Relaxed structures from a DFT study of C substituting for Si at the Σ5 (210)[001] symmetric tilt grain boundary in fluorite NiSi2

They can include metastable forms and reference structures, such as a clean host or a free molecule. Learned potentials proposed many of the starting structures, and made any amorphous part.

A slab (CNi84Si167), relaxed in r2SCAN with the first 42 atoms held:
252
Lattice="10.7722 0 0 5.3861 12.0437 0 0 0 38.74" pbc="T T F"
Si 4.012 5.509 17.195
Si 6.872 5.541 17.186
Si 9.374 5.605 17.165
Si 12.158 5.59 17.237
Si 12.091 11.531 17.195
Si 6.681 11.626 17.165
Si 9.465 11.612 17.237
Si 14.951 11.562 17.186
Ni 5.518 3.776 17.561
Ni 10.69 3.77 17.592
Ni 7.997 9.792 17.592
Ni 13.597 9.798 17.561
Si 9.658 1.778 18.172
Si 6.965 7.8 18.172
Si 6.601 1.78 18.279
Si 3.908 7.803 18.279
Si 2.777 2.06 18.673
Si 10.856 8.082 18.673
Si 12.164 4.05 19.293
Si 4.039 4.059 19.288
Ni 2.717 5.968 19.281
Si 9.471 10.072 19.293
Si 12.118 10.081 19.288
Ni 10.796 11.989 19.281
Si 9.286 4.133 19.361
Si 6.593 10.155 19.361
Si 6.804 3.947 19.474
Si 14.883 9.969 19.474
Ni 10.624 0.05 19.753
Ni 7.931 6.073 19.753
Si 1.223 1.742 20.458
Si 4.324 1.721 20.476
Ni 6.716 1.801 20.549
Si 9.167 1.834 20.487
Si 12.403 7.743 20.476
Ni 4.023 7.823 20.549
Si 9.302 7.764 20.458
Si 6.474 7.856 20.487
Ni 10.736 3.636 21.116
Ni 8.043 9.658 21.116
Ni 5.267 3.76 21.173
Ni 13.346 9.782 21.173
Si 6.732 7.788 6.478
Si 10.042 1.997 6.615
Si 9.097 8.163 6.793
Ni 8.083 6.055 7.129
C 1.107 1.697 7.163
Ni 5.514 11.973 7.175
Si 6.688 4.2 7.545
Si 9.457 4.249 7.541
Si 7.007 10.113 7.477
Ni 11.593 3.517 7.586
Si 4.194 4.115 7.554
Si 12.174 10.244 7.641
Si 14.715 10.245 7.562
Ni 9.54 10.217 7.716
Ni 2.803 2.273 8.125
Ni 8.103 2.386 8.166
Ni 10.941 8.327 8.186
Ni 5.28 8.374 8.159
Si 3.947 6.475 8.512
Si 4.128 0.426 8.565
Si 6.717 0.543 8.601
Si 12.211 6.499 8.621
Si 9.406 0.548 8.764
Si 1.438 0.577 8.838
Si 6.666 6.598 8.768
Si 9.513 6.614 8.771
Ni 5.395 4.805 9.489
Ni 10.792 4.847 9.466
Ni 8.054 10.824 9.502
Ni 13.46 10.866 9.527
Si 1.376 3.027 9.843
Si 9.486 9.059 9.847
Si 4.053 2.974 9.889
Si 6.748 2.994 9.899
Si 9.453 3.014 9.915
Si 6.696 9.014 9.883
Si 12.174 8.999 9.945
Si 14.799 9.043 9.913
Ni 5.403 1.181 10.497
Ni 8.091 7.247 10.542
Ni 13.518 7.2 10.537
Ni 10.797 1.217 10.583
Si 12.162 5.444 11.148
Si 4.051 5.428 11.164
Si 6.754 5.443 11.165
Si 9.433 5.44 11.15
Si 6.737 11.45 11.19
Si 9.461 11.455 11.15
Si 12.114 11.472 11.186
Si 14.832 11.475 11.189
Ni 8.089 3.621 11.741
Ni 2.711 3.623 11.76
Ni 5.394 9.646 11.751
Ni 10.804 9.644 11.78
Si 1.368 1.842 12.337
Si 4.065 1.814 12.283
Si 6.739 1.811 12.287
Si 9.438 1.832 12.334
Si 4.065 7.829 12.307
Si 12.153 7.833 12.305
Si 6.747 7.853 12.316
Si 9.434 7.865 12.314
Ni 10.794 6.068 12.947
Ni 2.73 0.044 12.963
Ni 8.083 0.046 12.981
Ni 5.402 6.055 12.968
Si 6.742 4.253 13.519
Si 9.453 4.265 13.513
Si 6.764 10.288 13.521
Si 14.812 10.279 13.523
Si 4.054 4.25 13.566
Si 12.134 4.259 13.557
Si 9.446 10.277 13.567
Si 12.135 10.272 13.582
Ni 5.407 2.427 14.071
Ni 10.778 2.456 14.108
Ni 13.491 8.447 14.085
Ni 8.081 8.473 14.099
Si 1.38 0.693 14.749
Si 9.426 0.67 14.746
Si 6.736 6.685 14.74
Si 9.457 6.714 14.745
Si 4.044 0.676 14.78
Si 6.751 0.652 14.758
Si 4.065 6.669 14.75
Si 12.117 6.697 14.773
Ni 8.099 4.906 15.273
Ni 5.403 10.93 15.271
Ni 2.702 4.9 15.361
Ni 10.781 10.919 15.372
Si 4.079 3.058 15.936
Si 6.771 3.059 15.853
Si 9.422 3.1 15.86
Si 4.082 9.08 15.859
Si 6.727 9.121 15.858
Si 12.159 9.077 15.943
Si 12.107 3.091 15.957
Si 9.411 9.109 15.954
Ni 2.689 1.307 16.555
Ni 8.094 1.275 16.566
Ni 5.404 7.294 16.562
Ni 10.767 7.328 16.553
Si 12.157 5.448 21.507
Si 4.002 5.647 21.488
Si 9.464 11.47 21.507
Si 12.081 11.669 21.487
Si 9.384 5.471 21.585
Si 6.69 11.493 21.586
Si 6.712 5.463 21.666
Si 14.791 11.485 21.666
Ni 2.716 1.215 22.197
Ni 10.795 7.236 22.196
Ni 8.157 1.228 22.425
Ni 5.464 7.25 22.425
Si 1.356 3.01 22.843
Si 6.722 3.004 22.783
Si 9.435 9.032 22.843
Si 14.801 9.026 22.783
Si 4.017 3.031 22.877
Si 9.464 3.026 22.934
Si 6.771 9.047 22.934
Si 12.096 9.053 22.877
Ni 8.105 4.831 23.442
Ni 2.673 4.866 23.364
Ni 5.412 10.852 23.443
Ni 10.752 10.887 23.364
Si 1.39 0.595 24.017
Si 4.038 0.618 24.007
Si 9.469 6.616 24.017
Si 12.117 6.64 24.007
Si 6.737 0.589 24.079
Si 9.473 0.59 24.11
Si 4.044 6.611 24.079
Si 6.78 6.612 24.11
Ni 5.387 2.393 24.644
Ni 13.466 8.415 24.644
Ni 10.851 2.387 24.691
Ni 8.158 8.409 24.691
Si 4.049 4.211 25.195
Si 6.74 4.179 25.233
Si 9.461 4.189 25.242
Si 12.161 4.217 25.221
Si 6.768 10.211 25.242
Si 9.469 10.239 25.221
Si 12.128 10.233 25.195
Si 14.819 10.201 25.233
Ni 10.804 6.002 25.79
Ni 8.111 12.024 25.79
Ni 5.394 5.976 25.87
Ni 13.473 11.998 25.87
Si 4.073 1.767 26.446
Si 12.152 7.788 26.446
Si 1.395 1.755 26.468
Si 6.738 1.774 26.459
Si 9.445 1.754 26.453
Si 4.044 7.796 26.459
Si 6.752 7.776 26.453
Si 9.475 7.777 26.468
Ni 8.097 3.548 27.01
Ni 2.747 3.574 27.005
Ni 5.404 9.57 27.01
Ni 10.826 9.596 27.004
Si 9.425 5.378 27.588
Si 12.163 5.383 27.582
Si 6.732 11.4 27.588
Si 9.47 11.405 27.582
Si 6.749 5.337 27.678
Si 4.07 5.36 27.679
Si 12.149 11.382 27.679
Si 14.828 11.358 27.678
Ni 10.786 1.117 28.192
Ni 5.41 1.156 28.221
Ni 8.092 7.139 28.192
Ni 13.489 7.178 28.221
Si 1.338 2.933 28.803
Si 9.417 8.955 28.803
Si 4.052 2.94 28.89
Si 9.452 2.91 28.854
Si 6.759 8.931 28.854
Si 12.131 8.962 28.89
Si 6.772 2.964 28.962
Si 4.079 8.986 28.962
Ni 10.789 4.748 29.222
Ni 8.096 10.77 29.222
Ni 5.403 4.739 29.412
Ni 13.482 10.761 29.412
Si 3.986 0.487 29.997
Si 6.826 0.526 30.023
Si 4.133 6.548 30.023
Si 12.065 6.508 29.997
Si 9.5 0.487 30.106
Si 6.806 6.509 30.106
Si 1.239 0.379 30.212
Si 9.318 6.401 30.212
Ni 2.582 2.249 30.55
Ni 8.194 2.32 30.628
Ni 5.501 8.342 30.628
Ni 10.661 8.271 30.55
Si 9.598 4.097 31.18
Si 12.044 4.111 31.162
Si 6.905 10.118 31.18
Si 9.351 10.132 31.162
Si 4.049 4.036 31.255
Si 12.128 10.058 31.255
Ni 2.701 5.899 31.627
Ni 10.781 11.921 31.627
Si 6.529 1.868 32.075
Si 3.836 7.891 32.075
Si 4.157 1.771 32.238
Si 12.235 7.792 32.238
